Relaxed crystal structures

TaRe2C2 (R-3m), relaxed in r2SCAN:
{"group": "R-3m", "cell": {"a": 2.889, "c": 23.8}, "sites": [["Ta", "3a", 0, 0, 0], ["Re", "6c", 0, 0, 0.1206], ["C", "6c", 0, 0, 0.2676]]}

TaRe2C2 (P-3m1), relaxed in r2SCAN:
{"group": "P-3m1", "cell": {"a": 3.042, "c": 7.142}, "sites": [["Ta", "1a", 0, 0, 0], ["C", "2d", "1/3", "2/3", 0.186], ["Re", "2d", "2/3", "1/3", 0.3508]]}

TaW4C5 (Amm2), relaxed in r2SCAN:
{"group": "Amm2", "cell": {"a": 2.842, "b": 14.678, "c": 5.088}, "sites": [["Ta", "2a", 0, 0, 0], ["W", "4d", 0, 0.2006, -0.0031], ["W", "4d", 0, 0.3992, -0.0002], ["C", "2b", 0.5, 0, 0.3405], ["C", "4e", 0.5, 0.2, 0.3305], ["C", "4e", 0.5, 0.3975, 0.3293]]}

TaRe2C (I4/mmm), relaxed in r2SCAN:
{"group": "I4/mmm", "cell": {"a": 3.039, "c": 11.433}, "sites": [["Ta", "2a", 0, 0, 0], ["C", "2b", 0, 0, 0.5], ["Re", "4e", 0, 0, 0.318]]}

Ta3Re2C3 (I4/mmm), relaxed in r2SCAN:
{"group": "I4/mmm", "cell": {"a": 3.114, "c": 19.92}, "sites": [["Ta", "2a", 0, 0, 0], ["C", "2b", 0, 0, 0.5], ["C", "4e", 0, 0, 0.1085], ["Ta", "4e", 0, 0, 0.3859], ["Re", "4e", 0, 0, 0.2115]]}

TaOs8C (Cmcm), relaxed in r2SCAN:
{"group": "Cmcm", "cell": {"a": 26.721, "b": 4.718, "c": 4.35}, "sites": [["Ta", "4c", 0, 0.7737, 0.25], ["C", "4c", 0, 0.2339, 0.25], ["Os", "8g", 0.0717, 0.3299, 0.25], ["Os", "8g", 0.122, 0.8314, 0.25], ["Os", "8g", 0.174, 0.3346, 0.25], ["Os", "8g", 0.2237, 0.8331, 0.25]]}

TiTaOs8 (Pm), relaxed in r2SCAN:
{"group": "Pm", "cell": {"a": 4.812, "b": 4.394, "c": 7.324, "beta": 109.83}, "sites": [["Ta", "1a", 0, 0, 0], ["Os", "1a", 0.1834, 0, 0.4089], ["Os", "1a", 0.3867, 0, 0.7906], ["Os", "1a", 0.6022, 0, 0.2071], ["Os", "1a", 0.7859, 0, 0.5915], ["Os", "1b", 0.3318, 0.5, -0.0096], ["Ti", "1b", 0.4879, 0.5, 0.3883], ["Os", "1b", 0.7122, 0.5, 0.7903], ["Os", "1b", 0.9054, 0.5, 0.196], ["Os", "1b", 0.1122, 0.5, 0.6015]]}

TaW4C5 (R3m), relaxed in r2SCAN:
{"group": "R3m", "cell": {"a": 2.955, "c": 41.978}, "sites": [["Ta", "3a", 0, 0, 0], ["W", "3a", 0, 0, 0.7305], ["W", "3a", 0, 0, 0.7976], ["W", "3a", 0, 0, 0.8649], ["W", "3a", 0, 0, 0.9321], ["C", "3a", 0, 0, 0.3663], ["C", "3a", 0, 0, 0.4313], ["C", "3a", 0, 0, 0.4981], ["C", "3a", 0, 0, 0.5654], ["C", "3a", 0, 0, 0.6319]]}

TaReC (P4/nmm), relaxed in r2SCAN:
{"group": "P4/nmm", "origin": 2, "cell": {"a": 3.08, "c": 7.826}, "sites": [["Ta", "2c", 0.25, 0.25, 0.8455], ["C", "2c", 0.25, 0.25, 0.132], ["Re", "2c", 0.25, 0.25, 0.4024]]}

TaOsC (P4/nmm), relaxed in r2SCAN:
{"group": "P4/nmm", "origin": 2, "cell": {"a": 3.065, "c": 7.825}, "sites": [["Ta", "2c", 0.25, 0.25, 0.8473], ["C", "2c", 0.25, 0.25, 0.131], ["Os", "2c", 0.25, 0.25, 0.3944]]}

TaRe4C5 (Amm2), relaxed in r2SCAN:
{"group": "Amm2", "cell": {"a": 2.813, "b": 14.462, "c": 5.015}, "sites": [["Ta", "2a", 0, 0, 0], ["Re", "4d", 0, 0.2023, -0.0051], ["Re", "4d", 0, 0.3989, -0.0011], ["C", "2b", 0.5, 0, 0.342], ["C", "4e", 0.5, 0.1992, 0.3274], ["C", "4e", 0.5, 0.3968, 0.3284]]}

ReC (P-6m2), relaxed in r2SCAN:
{"group": "P-6m2", "cell": {"a": 2.867, "c": 2.805}, "sites": [["Re", "1a", 0, 0, 0], ["C", "1d", "1/3", "2/3", 0.5]]}
